Relaxed structures from a DFT study of the Σ89 (994)[1-10] symmetric tilt grain boundary in bcc Mo

They can include metastable forms and reference structures, such as a clean host or a free molecule. Learned potentials proposed many of the starting structures, and made any amorphous part.

One form of the boundary (Mo106), relaxed in r2SCAN:
106
Lattice="4.4559 0 0 -2.2279 14.8622 0 0 0 25.5593" pbc="T T T"
Mo 3.342 3.598 0.05
Mo 1.114 10.293 0.206
Mo 1.114 2.098 0.524
Mo -1.114 8.776 0.685
Mo 3.342 0.601 0.979
Mo 1.114 7.267 1.19
Mo -1.114 13.958 1.444
Mo 3.342 5.761 1.685
Mo 1.114 12.457 1.864
Mo 1.114 4.256 2.166
Mo -1.114 10.947 2.309
Mo 3.342 2.759 2.663
Mo 1.114 9.452 2.774
Mo 1.114 1.269 3.136
Mo -1.114 7.916 3.304
Mo 1.114 14.632 3.614
Mo 1.114 6.433 3.782
Mo -1.114 13.156 3.98
Mo 3.342 4.924 4.329
Mo 1.114 11.61 4.443
Mo 1.114 3.447 4.795
Mo -1.114 10.105 4.86
Mo 3.342 1.966 5.216
Mo 1.114 8.698 5.253
Mo 1.114 0.415 5.822
Mo 3.342 7.059 5.969
Mo 1.114 13.711 6.234
Mo 1.114 5.567 6.26
Mo -1.114 12.187 6.315
Mo 3.342 1.312 7.575
Mo 1.114 2.845 7.604
Mo 1.114 8.052 7.561
Mo -1.114 9.578 7.598
Mo 1.114 11.123 7.92
Mo 3.342 4.388 8.04
Mo -1.114 12.661 8.677
Mo 1.114 5.817 8.814
Mo 1.114 14.096 9.08
Mo 3.342 7.382 9.307
Mo 1.114 0.718 9.462
Mo 1.114 8.97 9.833
Mo 3.342 2.275 9.924
Mo -1.114 10.443 10.196
Mo 1.114 3.725 10.336
Mo 1.114 11.928 10.69
Mo 3.342 5.231 10.851
Mo -1.114 13.428 11.186
Mo 1.114 6.727 11.386
Mo 3.342 0.065 11.635
Mo -1.114 8.242 11.866
Mo 1.114 1.572 12.061
Mo 1.114 9.765 12.343
Mo 3.342 3.069 12.499
Mo -1.114 11.264 12.83
Mo 1.114 4.569 12.985
Mo 1.114 12.764 13.304
Mo 3.342 6.086 13.465
Mo -1.114 14.261 13.759
Mo 1.114 7.595 13.97
Mo 3.342 0.904 14.224
Mo -1.114 9.102 14.465
Mo 1.114 2.405 14.643
Mo 1.114 10.606 14.945
Mo 3.342 3.915 15.089
Mo -1.114 12.104 15.443
Mo 1.114 5.41 15.554
Mo 1.114 13.593 15.916
Mo 3.342 6.947 16.083
Mo 1.114 0.231 16.394
Mo 1.114 8.429 16.562
Mo 3.342 1.706 16.76
Mo -1.114 9.938 17.108
Mo 1.114 3.252 17.222
Mo 3.342 4.757 17.64
Mo 1.114 11.415 17.574
Mo 1.114 6.164 18.033
Mo -1.114 12.896 17.996
Mo 1.114 14.447 18.602
Mo -1.114 7.803 18.749
Mo 1.114 1.152 19.014
Mo 1.114 9.295 19.04
Mo 3.342 2.675 19.094
Mo 1.114 6.81 20.341
Mo 3.342 5.284 20.377
Mo 1.114 12.017 20.384
Mo -1.114 13.55 20.355
Mo 1.114 3.739 20.7
Mo -1.114 10.474 20.819
Mo 3.342 2.202 21.456
Mo 1.114 9.045 21.594
Mo 1.114 0.766 21.86
Mo -1.114 7.481 22.087
Mo 1.114 14.144 22.241
Mo 1.114 5.892 22.613
Mo -1.114 12.587 22.703
Mo 3.342 4.419 22.976
Mo 1.114 11.137 23.116
Mo 1.114 2.934 23.47
Mo -1.114 9.631 23.631
Mo 3.342 1.434 23.966
Mo 1.114 8.136 24.166
Mo -1.114 14.797 24.414
Mo 3.342 6.62 24.646
Mo 1.114 13.29 24.841
Mo 1.114 5.097 25.123
Mo -1.114 11.793 25.279

One form of the boundary (Mo106), relaxed in r2SCAN:
106
Lattice="4.4559 0 0 -2.2279 14.8622 0 0 0 25.5636" pbc="T T T"
Mo 0 9.744 0.029
Mo 0 1.578 0.241
Mo 2.228 8.244 0.454
Mo 2.228 0.07 0.747
Mo 0 6.739 0.922
Mo 2.228 13.426 1.245
Mo 2.228 5.238 1.366
Mo 0 11.907 1.705
Mo 0 3.74 1.862
Mo 2.228 10.408 2.181
Mo 2.228 2.25 2.361
Mo 0 8.911 2.615
Mo 0 0.718 2.85
Mo 2.228 7.417 3.053
Mo 0 14.074 3.327
Mo 0 5.906 3.484
Mo 2.228 12.57 3.864
Mo 2.228 4.412 3.991
Mo 0 11.077 4.34
Mo 0 2.922 4.507
Mo 2.228 9.618 4.731
Mo 2.228 1.464 4.865
Mo 0 8.083 5.216
Mo 2.228 14.689 5.435
Mo 2.228 6.581 5.586
Mo 0 13.158 5.818
Mo 0 5.158 5.976
Mo 2.228 3.651 6.83
Mo 2.228 0.575 7.146
Mo 0 2.118 7.092
Mo 2.228 8.681 7.067
Mo 0 10.219 7.125
Mo 2.228 11.716 7.591
Mo 0 4.818 8.351
Mo 0 13.085 8.386
Mo 2.228 6.348 8.463
Mo 2.228 14.644 8.818
Mo 0 7.909 8.882
Mo 2.228 1.349 9.435
Mo 2.228 9.49 9.43
Mo 0 2.769 9.827
Mo 0 10.956 9.868
Mo 2.228 4.253 10.243
Mo 2.228 12.45 10.386
Mo 0 5.806 10.698
Mo 0 13.944 10.933
Mo 2.228 7.273 11.074
Mo 0 0.58 11.424
Mo 0 8.792 11.54
Mo 2.228 2.102 11.926
Mo 2.228 10.279 12.01
Mo 0 3.607 12.388
Mo 0 11.778 12.526
Mo 2.228 5.119 12.811
Mo 2.228 13.284 13.022
Mo 0 6.618 13.235
Mo 0 14.792 13.528
Mo 2.228 8.123 13.704
Mo 0 1.436 14.027
Mo 0 9.624 14.148
Mo 2.228 2.955 14.487
Mo 2.228 11.122 14.644
Mo 0 4.454 14.963
Mo 0 12.612 15.143
Mo 2.228 5.952 15.397
Mo 2.228 14.144 15.632
Mo 0 7.445 15.834
Mo 2.228 0.788 16.109
Mo 2.228 8.956 16.265
Mo 0 2.292 16.646
Mo 0 10.45 16.773
Mo 2.228 3.785 17.121
Mo 2.228 11.94 17.289
Mo 0 5.244 17.513
Mo 0 13.398 17.647
Mo 2.228 6.78 17.997
Mo 0 0.174 18.217
Mo 0 8.281 18.368
Mo 2.228 1.704 18.6
Mo 2.228 9.704 18.758
Mo 0 11.211 19.612
Mo 0 6.181 19.849
Mo 2.228 4.643 19.907
Mo 2.228 12.745 19.873
Mo 0 14.287 19.928
Mo 0 3.147 20.373
Mo 2.228 10.044 21.133
Mo 2.228 1.777 21.168
Mo 0 8.514 21.244
Mo 0 0.218 21.6
Mo 2.228 6.953 21.664
Mo 0 5.372 22.212
Mo 0 13.513 22.217
Mo 2.228 3.907 22.649
Mo 2.228 12.094 22.608
Mo 0 10.609 23.025
Mo 0 2.413 23.168
Mo 2.228 9.057 23.48
Mo 2.228 0.918 23.715
Mo 0 7.589 23.856
Mo 2.228 14.282 24.206
Mo 2.228 6.07 24.321
Mo 0 12.76 24.708
Mo 0 4.583 24.792
Mo 2.228 11.255 25.17
Mo 2.228 3.084 25.308

One form of the boundary (Mo210), relaxed in r2SCAN:
210
Lattice="8.9117 0 0 -2.2279 14.8622 0 0 0 25.3414" pbc="T T T"
Mo 3.342 4.654 0.294
Mo 7.799 4.666 0.286
Mo 1.109 11.326 0.455
Mo 5.576 11.328 0.453
Mo 1.103 3.16 0.776
Mo 5.582 3.161 0.777
Mo 3.343 9.836 0.919
Mo -1.115 9.819 0.958
Mo 3.343 1.656 1.205
Mo 7.798 1.654 1.205
Mo 1.098 8.313 1.414
Mo 5.587 8.314 1.415
Mo 1.115 0.142 1.637
Mo 5.571 0.146 1.638
Mo 3.342 6.807 1.895
Mo 7.798 6.81 1.919
Mo 1.11 13.503 2.086
Mo 5.576 13.502 2.089
Mo 1.102 5.322 2.43
Mo 5.584 5.322 2.429
Mo -1.113 11.983 2.594
Mo 3.343 11.993 2.579
Mo 3.342 3.801 2.927
Mo 7.799 3.84 2.966
Mo 1.105 10.496 3.073
Mo 5.581 10.496 3.073
Mo 1.111 2.35 3.329
Mo 5.575 2.35 3.328
Mo 3.343 9.031 3.403
Mo -1.113 8.993 3.607
Mo 3.342 0.791 3.791
Mo 7.801 0.8 3.789
Mo 1.056 7.477 4.01
Mo 5.629 7.477 4.01
Mo -1.114 14.157 4.19
Mo 3.345 14.156 4.179
Mo 3.344 5.916 4.446
Mo 7.799 6.047 4.55
Mo 1.103 12.742 4.583
Mo 5.584 12.74 4.584
Mo 1.119 4.475 5.201
Mo 5.568 4.473 5.201
Mo -1.114 11.112 5.297
Mo 3.344 11.155 5.264
Mo 3.343 2.916 5.603
Mo 7.798 2.909 5.598
Mo 1.116 9.636 5.612
Mo 5.568 9.634 5.612
Mo 1.115 1.374 5.661
Mo 5.57 1.37 5.659
Mo 3.343 8.125 5.679
Mo 1.147 12.125 6.917
Mo 5.538 12.125 6.917
Mo 7.799 5.434 6.95
Mo 3.342 5.53 6.953
Mo 1.053 6.949 7.038
Mo 5.631 6.949 7.041
Mo -1.113 13.647 6.957
Mo 3.341 13.676 6.972
Mo 3.338 0.357 7.329
Mo 7.803 0.36 7.326
Mo -1.114 8.492 7.499
Mo 1.114 1.915 8.017
Mo 5.572 1.918 8.016
Mo 3.342 8.635 7.975
Mo 1.059 9.978 8.286
Mo 5.625 9.978 8.285
Mo 3.343 3.378 8.423
Mo 7.798 3.358 8.454
Mo -1.113 11.509 8.73
Mo 3.342 11.521 8.731
Mo 5.561 4.85 8.85
Mo 1.125 4.851 8.851
Mo 1.107 13.073 9.217
Mo 5.578 13.071 9.216
Mo 7.799 6.388 9.348
Mo 3.342 6.378 9.391
Mo -1.115 14.557 9.57
Mo 3.343 14.557 9.571
Mo 1.073 7.842 9.814
Mo 5.611 7.841 9.814
Mo 3.341 1.189 10.05
Mo 7.799 1.184 10.058
Mo -1.115 9.352 10.343
Mo 3.342 9.382 10.411
Mo 1.115 2.689 10.538
Mo 5.569 2.687 10.538
Mo 5.575 10.853 10.85
Mo 1.109 10.852 10.85
Mo 3.343 4.184 11.01
Mo 7.798 4.197 11.01
Mo -1.114 12.362 11.302
Mo 3.341 12.37 11.312
Mo 1.106 5.7 11.481
Mo 5.578 5.699 11.482
Mo 1.113 13.876 11.732
Mo 5.57 13.877 11.734
Mo 3.341 7.198 11.966
Mo 7.798 7.199 11.964
Mo 1.113 0.517 12.197
Mo 5.57 0.524 12.197
Mo 1.103 8.697 12.475
Mo 5.581 8.698 12.475
Mo 3.341 2.027 12.651
Mo 7.798 2.033 12.654
Mo -1.116 10.197 12.957
Mo 3.342 10.209 12.965
Mo 1.108 3.534 13.123
Mo 5.575 3.536 13.125
Mo 1.101 11.701 13.447
Mo 5.581 11.702 13.447
Mo 3.341 5.026 13.59
Mo 7.798 5.044 13.629
Mo -1.114 13.208 13.876
Mo 3.341 13.206 13.876
Mo 1.097 6.548 14.085
Mo 5.586 6.549 14.085
Mo 1.113 14.716 14.309
Mo 5.568 14.72 14.308
Mo -1.115 8.052 14.59
Mo 3.342 8.055 14.566
Mo 1.108 1.36 14.759
Mo 5.573 1.359 14.756
Mo 1.1 9.541 15.1
Mo 5.582 9.54 15.101
Mo 3.341 2.869 15.25
Mo 7.796 2.879 15.264
Mo -1.115 11.022 15.637
Mo 3.342 11.061 15.598
Mo 1.103 4.366 15.744
Mo 5.579 4.366 15.744
Mo 1.109 12.512 15.999
Mo 5.573 12.512 16
Mo 3.341 5.831 16.074
Mo 7.797 5.869 16.278
Mo -1.117 14.062 16.459
Mo 3.342 14.071 16.461
Mo 1.055 7.385 16.681
Mo 5.627 7.385 16.681
Mo 3.338 0.706 16.849
Mo 7.798 0.705 16.861
Mo 3.34 8.946 17.116
Mo -1.115 8.815 17.22
Mo 1.1 2.122 17.255
Mo 5.581 2.12 17.254
Mo 3.34 3.707 17.935
Mo 1.116 10.389 17.871
Mo 5.565 10.387 17.872
Mo 7.797 3.75 17.967
Mo 1.116 5.229 18.282
Mo 5.567 5.227 18.283
Mo 3.341 6.737 18.349
Mo 3.341 11.946 18.274
Mo -1.114 11.953 18.269
Mo 1.113 13.493 18.33
Mo 5.569 13.488 18.332
Mo 3.343 1.187 19.643
Mo 7.797 1.215 19.627
Mo 1.146 2.737 19.588
Mo 5.537 2.737 19.588
Mo 3.342 9.332 19.624
Mo -1.115 9.428 19.621
Mo 1.053 7.913 19.711
Mo 5.631 7.913 19.709
Mo -1.12 14.503 19.997
Mo 3.346 14.506 19.999
Mo 7.797 6.371 20.17
Mo 3.342 6.227 20.646
Mo 1.112 12.944 20.687
Mo 5.57 12.947 20.688
Mo 1.058 4.884 20.956
Mo 5.625 4.884 20.957
Mo -1.115 11.504 21.124
Mo 3.341 11.485 21.094
Mo 3.342 3.341 21.402
Mo 7.797 3.353 21.401
Mo 1.123 10.012 21.52
Mo 5.559 10.011 21.521
Mo 1.106 1.791 21.887
Mo 5.577 1.789 21.888
Mo -1.116 8.474 22.019
Mo 3.342 8.484 22.061
Mo 3.34 0.305 22.241
Mo 7.799 0.305 22.24
Mo 1.072 7.021 22.485
Mo 5.611 7.021 22.484
Mo -1.116 13.678 22.728
Mo 3.343 13.673 22.72
Mo 7.798 5.51 23.013
Mo 3.342 5.48 23.082
Mo 1.115 12.175 23.208
Mo 5.569 12.173 23.209
Mo 1.109 4.009 23.52
Mo 5.575 4.01 23.521
Mo -1.114 10.665 23.68
Mo 3.341 10.679 23.681
Mo 3.342 2.493 23.983
Mo 7.797 2.5 23.972
Mo 1.106 9.163 24.153
Mo 5.578 9.162 24.152
Mo 1.114 0.985 24.405
Mo 5.571 0.986 24.403
Mo -1.115 7.663 24.635
Mo 3.343 7.664 24.637
Mo 1.114 14.338 24.868
Mo 5.57 14.345 24.868
Mo 1.103 6.164 25.146
Mo 5.581 6.165 25.145
Mo -1.114 12.83 25.325
Mo 3.342 12.835 25.321

One form of the boundary (Mo106), relaxed in r2SCAN:
106
Lattice="4.4559 0 0 -2.2279 14.8622 0 0 0 25.5596" pbc="T T T"
Mo 3.342 4.567 0.275
Mo 1.114 11.262 0.431
Mo 1.114 3.066 0.762
Mo -1.114 9.763 0.917
Mo 3.342 1.569 1.2
Mo 1.114 8.24 1.395
Mo 1.114 0.063 1.626
Mo 3.342 6.724 1.875
Mo 1.114 13.426 2.075
Mo 1.114 5.229 2.409
Mo -1.114 11.926 2.571
Mo 3.342 3.723 2.924
Mo 1.114 10.441 3.065
Mo 1.114 2.273 3.337
Mo -1.114 8.968 3.427
Mo 3.342 0.716 3.799
Mo 1.114 7.379 3.954
Mo -1.114 14.094 4.181
Mo 3.342 5.815 4.447
Mo 1.114 12.658 4.584
Mo 1.114 4.387 5.221
Mo -1.114 11.122 5.342
Mo 1.114 1.311 5.686
Mo 3.342 2.844 5.657
Mo -1.114 8.05 5.7
Mo 1.114 9.576 5.663
Mo 1.114 12.189 6.946
Mo 3.342 5.568 7.001
Mo -1.114 13.712 7.027
Mo 1.114 7.061 7.294
Mo 3.342 0.416 7.44
Mo 1.114 1.967 8.045
Mo -1.114 8.7 8.007
Mo 1.114 10.107 8.4
Mo 3.342 3.448 8.466
Mo -1.114 11.612 8.818
Mo 1.114 4.926 8.932
Mo 1.114 13.157 9.281
Mo 3.342 6.434 9.479
Mo -1.114 14.633 9.647
Mo 1.114 7.918 9.957
Mo 3.342 1.271 10.125
Mo -1.114 9.454 10.486
Mo 1.114 2.761 10.598
Mo 1.114 10.949 10.952
Mo 3.342 4.258 11.095
Mo -1.114 12.459 11.397
Mo 1.114 5.763 11.575
Mo 1.114 13.96 11.817
Mo 3.342 7.269 12.071
Mo 1.114 0.603 12.282
Mo 1.114 8.778 12.576
Mo 3.342 2.101 12.737
Mo -1.114 10.295 13.055
Mo 1.114 3.601 13.211
Mo 1.114 11.796 13.541
Mo 3.342 5.099 13.697
Mo -1.114 13.293 13.98
Mo 1.114 6.622 14.174
Mo 1.114 14.799 14.406
Mo -1.114 8.138 14.655
Mo 1.114 1.436 14.855
Mo 1.114 9.633 15.189
Mo 3.342 2.937 15.351
Mo -1.114 11.139 15.704
Mo 1.114 4.421 15.845
Mo 1.114 12.589 16.117
Mo 3.342 5.894 16.207
Mo -1.114 14.147 16.579
Mo 1.114 7.483 16.734
Mo 3.342 0.768 16.96
Mo -1.114 9.047 17.226
Mo 1.114 2.204 17.363
Mo 1.114 10.475 18.001
Mo 3.342 3.74 18.122
Mo 1.114 5.286 18.443
Mo -1.114 12.018 18.437
Mo 3.342 6.812 18.479
Mo 1.114 13.551 18.465
Mo 1.114 2.674 19.726
Mo 3.342 1.15 19.807
Mo -1.114 9.294 19.781
Mo 1.114 7.801 20.073
Mo -1.114 14.446 20.219
Mo 3.342 6.163 20.787
Mo 1.114 12.895 20.824
Mo 1.114 4.756 21.18
Mo -1.114 11.414 21.245
Mo 3.342 3.25 21.598
Mo 1.114 9.937 21.712
Mo 1.114 1.705 22.061
Mo -1.114 8.428 22.258
Mo 3.342 0.229 22.427
Mo 1.114 6.945 22.737
Mo -1.114 13.591 22.905
Mo 3.342 5.408 23.266
Mo 1.114 12.102 23.378
Mo 1.114 3.913 23.732
Mo -1.114 10.604 23.875
Mo 3.342 2.403 24.177
Mo 1.114 9.099 24.355
Mo 1.114 0.902 24.597
Mo -1.114 7.593 24.851
Mo 1.114 14.259 25.062
Mo 1.114 6.084 25.355
Mo -1.114 12.762 25.517

One form of the boundary (Mo214), relaxed in r2SCAN:
214
Lattice="8.9117 0 0 -2.2279 14.8622 0 0 0 25.8289" pbc="T T T"
Mo 2.235 12.784 0.264
Mo 6.675 12.786 0.263
Mo 2.215 4.578 0.373
Mo 6.688 4.58 0.386
Mo -0.002 11.29 0.743
Mo 4.453 11.292 0.746
Mo 0 3.09 0.87
Mo 4.45 3.077 0.879
Mo 2.226 9.782 1.18
Mo 6.681 9.779 1.192
Mo 2.224 1.588 1.369
Mo 6.685 1.585 1.358
Mo -0.015 8.275 1.612
Mo 4.466 8.271 1.616
Mo 0.001 0.087 1.873
Mo 4.454 0.086 1.873
Mo 2.22 6.759 2.066
Mo 6.685 6.755 2.068
Mo -0.004 13.449 2.379
Mo 4.455 13.453 2.386
Mo -0.008 5.249 2.51
Mo 4.458 5.238 2.527
Mo 6.686 11.938 2.855
Mo 2.219 11.951 2.852
Mo 2.223 3.741 2.989
Mo 6.684 3.748 2.992
Mo -0.01 10.449 3.337
Mo 4.46 10.45 3.33
Mo 4.47 2.249 3.501
Mo -0.017 2.25 3.497
Mo 2.222 8.961 3.714
Mo 6.683 8.938 3.794
Mo 2.226 0.731 3.988
Mo 6.683 0.74 3.986
Mo -0.02 7.426 4.173
Mo 4.475 7.44 4.184
Mo 2.223 14.096 4.477
Mo 6.687 14.092 4.482
Mo 2.223 5.898 4.587
Mo 6.684 5.908 4.63
Mo -0.006 12.602 5.013
Mo 4.458 12.597 5.013
Mo -0.017 4.411 5.121
Mo 4.47 4.412 5.121
Mo 2.234 11.122 5.504
Mo 6.671 11.111 5.518
Mo 2.225 2.887 5.622
Mo 6.683 2.941 5.677
Mo -0.009 9.646 5.924
Mo 4.451 9.658 5.937
Mo -0.012 1.461 6.036
Mo 4.464 1.463 6.038
Mo 2.232 8.168 6.116
Mo 6.683 8.096 6.389
Mo -0.002 14.727 6.596
Mo 4.455 14.727 6.596
Mo -0.053 6.568 6.685
Mo 4.505 6.554 6.689
Mo 2.241 13.194 7.029
Mo 6.668 13.186 7.039
Mo 2.228 4.98 7.061
Mo 6.683 5.166 7.192
Mo 0.008 11.767 7.814
Mo 0 3.65 7.959
Mo 4.453 3.645 7.964
Mo -0.011 0.586 8.34
Mo 4.46 0.595 8.343
Mo 2.224 2.107 8.311
Mo 6.682 2.122 8.3
Mo 2.218 7.145 8.311
Mo 0.028 8.698 8.318
Mo 4.419 8.669 8.305
Mo 6.688 10.199 8.318
Mo 2.211 10.269 8.32
Mo 4.448 11.703 8.845
Mo 6.683 4.767 9.608
Mo 2.227 4.852 9.604
Mo 2.223 13.069 9.633
Mo 6.683 13.06 9.626
Mo -0.092 6.291 9.792
Mo 4.543 6.312 9.807
Mo -0.004 14.572 10.006
Mo 4.455 14.61 10.025
Mo 6.688 7.886 10.142
Mo 2.224 8.034 10.514
Mo 0.007 1.32 10.66
Mo 4.448 1.321 10.66
Mo -0.01 9.494 10.718
Mo 4.481 9.485 10.706
Mo 2.226 2.743 11.053
Mo 6.687 2.727 11.096
Mo 2.223 10.979 11.142
Mo 6.699 10.953 11.122
Mo 0.008 4.235 11.526
Mo 4.449 4.231 11.511
Mo -0.004 12.441 11.622
Mo 4.462 12.439 11.63
Mo 2.227 5.757 12.007
Mo 6.687 5.756 12.002
Mo 2.232 13.941 12.174
Mo 6.68 13.934 12.166
Mo -0.029 7.264 12.38
Mo 4.487 7.251 12.386
Mo 2.228 0.567 12.666
Mo 6.685 0.554 12.67
Mo 6.683 8.77 12.813
Mo 2.237 8.806 12.907
Mo 0.008 2.076 13.178
Mo 4.449 2.079 13.178
Mo -0.004 10.282 13.301
Mo 4.469 10.284 13.287
Mo 2.23 3.57 13.66
Mo 6.685 3.572 13.658
Mo 2.234 11.785 13.794
Mo 6.684 11.772 13.785
Mo 0.003 5.083 14.107
Mo 4.458 5.08 14.095
Mo -0.001 13.278 14.273
Mo 4.46 13.274 14.284
Mo 2.218 6.591 14.53
Mo 6.699 6.587 14.526
Mo 2.23 14.776 14.787
Mo 6.683 14.775 14.788
Mo -0.002 8.107 14.982
Mo 4.464 8.103 14.98
Mo 2.228 1.409 15.301
Mo 6.688 1.413 15.293
Mo 2.226 9.624 15.442
Mo 6.692 9.614 15.425
Mo -0.003 2.924 15.77
Mo 4.464 2.911 15.766
Mo 0 11.115 15.907
Mo 4.461 11.121 15.904
Mo 2.224 4.412 16.244
Mo 6.694 4.413 16.251
Mo 2.213 12.613 16.415
Mo 6.701 12.612 16.412
Mo 4.462 5.902 16.628
Mo 0.001 5.924 16.709
Mo 0.001 14.122 16.901
Mo 4.458 14.131 16.902
Mo 2.208 7.423 17.098
Mo 6.704 7.436 17.088
Mo -0.003 0.77 17.397
Mo 4.46 0.766 17.392
Mo -0.001 8.955 17.545
Mo 4.461 8.964 17.501
Mo 2.226 2.266 17.927
Mo 6.69 2.26 17.927
Mo 2.214 10.45 18.036
Mo 6.701 10.451 18.035
Mo 4.45 3.741 18.419
Mo 0.013 3.751 18.432
Mo 4.458 11.975 18.537
Mo 0.001 11.921 18.592
Mo 6.693 5.216 18.838
Mo 2.233 5.204 18.851
Mo 4.452 6.695 19.031
Mo 2.22 13.399 18.952
Mo 6.696 13.401 18.95
Mo 0.001 6.767 19.303
Mo 2.229 0.135 19.511
Mo 6.686 0.135 19.511
Mo 2.178 8.308 19.604
Mo 6.737 8.294 19.599
Mo 4.443 1.668 19.944
Mo 0.015 1.676 19.953
Mo 4.456 9.882 19.975
Mo 0.001 9.696 20.106
Mo 6.676 3.095 20.728
Mo 2.231 11.217 20.878
Mo 6.683 11.212 20.874
Mo 4.473 4.593 21.234
Mo -0.005 4.663 21.232
Mo 2.264 6.194 21.22
Mo 6.656 6.164 21.232
Mo 4.466 7.718 21.226
Mo 0.002 12.74 21.215
Mo 4.46 12.756 21.225
Mo 2.224 14.267 21.258
Mo 6.694 14.276 21.255
Mo 2.236 3.159 21.759
Mo 0 1.802 22.541
Mo 4.461 1.793 22.548
Mo 4.457 10.01 22.518
Mo 0.001 10.095 22.522
Mo 2.141 8.55 22.721
Mo 6.776 8.571 22.706
Mo 2.229 0.252 22.939
Mo 6.687 0.291 22.92
Mo -0.004 6.976 23.056
Mo 4.459 6.828 23.429
Mo 2.203 5.377 23.62
Mo 6.694 5.368 23.633
Mo 2.235 13.541 23.574
Mo 6.677 13.542 23.575
Mo -0.015 3.91 24.036
Mo -0.003 12.135 24.011
Mo 4.458 12.119 23.968
Mo 4.461 3.884 24.057
Mo 2.235 10.631 24.425
Mo 6.676 10.628 24.44
Mo 2.222 2.423 24.545
Mo 6.687 2.421 24.536
Mo -0.003 9.107 24.916
Mo 4.456 9.106 24.922
Mo 0.004 0.929 25.08
Mo 4.451 0.921 25.089
Mo 2.197 7.611 25.3
Mo 6.713 7.598 25.295
Mo -0.001 14.308 25.585
Mo 4.456 14.295 25.58
Mo 0.001 6.092 25.728
Mo 4.447 6.056 25.822

The cleaved cell (Mo106), relaxed in r2SCAN:
106
Lattice="4.4559 0 0 -2.2279 14.8622 0 0 0 38.5593" pbc="T T F"
Mo 1.115 8.193 6.985
Mo 3.343 1.487 7.231
Mo -1.113 9.606 7.398
Mo 1.115 2.911 7.637
Mo 1.115 11.152 7.861
Mo 3.343 4.476 8.046
Mo -1.113 12.593 8.264
Mo 1.115 5.951 8.419
Mo 1.115 14.15 8.684
Mo -1.113 7.437 8.812
Mo 1.115 0.699 9.071
Mo 1.115 8.929 9.351
Mo 3.343 2.247 9.575
Mo -1.113 10.419 9.837
Mo 1.115 3.723 10.047
Mo 1.115 11.931 10.312
Mo 3.343 5.249 10.496
Mo -1.113 13.418 10.775
Mo 1.115 6.751 10.977
Mo 3.343 0.068 11.247
Mo -1.113 8.261 11.477
Mo 1.115 1.566 11.712
Mo 1.115 9.77 11.986
Mo 3.343 3.083 12.2
Mo -1.113 11.272 12.466
Mo 1.115 4.588 12.649
Mo 1.115 12.776 12.935
Mo 3.343 6.12 13.103
Mo -1.113 14.268 13.394
Mo 1.115 7.61 13.605
Mo 3.343 0.902 13.872
Mo -1.113 9.112 14.102
Mo 1.115 2.402 14.301
Mo 1.115 10.608 14.565
Mo 3.343 3.921 14.731
Mo -1.113 12.112 15.069
Mo 1.115 5.417 15.184
Mo 1.115 13.586 15.536
Mo 3.343 6.949 15.713
Mo 1.115 0.228 16.036
Mo 1.115 8.43 16.191
Mo 3.343 1.7 16.403
Mo -1.113 9.947 16.734
Mo 1.115 3.26 16.854
Mo 1.115 11.417 17.195
Mo 3.343 4.767 17.271
Mo -1.113 12.9 17.619
Mo 1.115 6.178 17.666
Mo 1.115 14.45 18.259
Mo -1.113 7.828 18.407
Mo 1.115 1.155 18.654
Mo 3.343 2.685 18.727
Mo 1.115 9.302 18.677
Mo 3.343 5.277 20.015
Mo 1.115 6.802 19.97
Mo 1.115 11.991 20.021
Mo -1.113 13.523 19.978
Mo 1.115 3.735 20.336
Mo -1.113 10.446 20.45
Mo 3.343 2.183 21.076
Mo 1.115 9.018 21.244
Mo 1.115 0.736 21.481
Mo -1.113 7.473 21.741
Mo 1.115 14.123 21.869
Mo 1.115 5.874 22.248
Mo -1.113 12.553 22.334
Mo 3.343 4.402 22.603
Mo 1.115 11.106 22.755
Mo 1.115 2.906 23.097
Mo -1.113 9.605 23.296
Mo 3.343 1.414 23.577
Mo 1.115 8.123 23.819
Mo -1.113 14.763 24.033
Mo 3.343 6.604 24.281
Mo 1.115 13.261 24.453
Mo 1.115 5.089 24.744
Mo -1.113 11.765 24.911
Mo 3.343 3.589 25.224
Mo 1.115 10.288 25.42
Mo 1.115 2.086 25.679
Mo -1.113 8.769 25.896
Mo 3.343 0.573 26.125
Mo 1.115 7.272 26.373
Mo -1.113 13.924 26.582
Mo 3.343 5.75 26.88
Mo 1.115 12.42 27.07
Mo 1.115 4.249 27.359
Mo -1.113 10.914 27.568
Mo 3.343 2.729 27.827
Mo 1.115 9.423 28.052
Mo 1.115 1.237 28.278
Mo -1.113 7.899 28.526
Mo 1.115 14.581 28.735
Mo 1.115 6.426 29.009
Mo -1.113 13.092 29.207
Mo 3.343 4.877 29.527
Mo 1.115 11.604 29.742
Mo 1.115 3.462 29.912
Mo -1.113 10.124 30.135
Mo 3.343 1.898 30.324
Mo 1.115 8.657 30.523
Mo 1.115 0.449 30.715
Mo 3.343 7.102 30.942
Mo 1.115 13.765 31.166
Mo 1.115 5.675 31.353
Mo -1.113 12.348 31.574
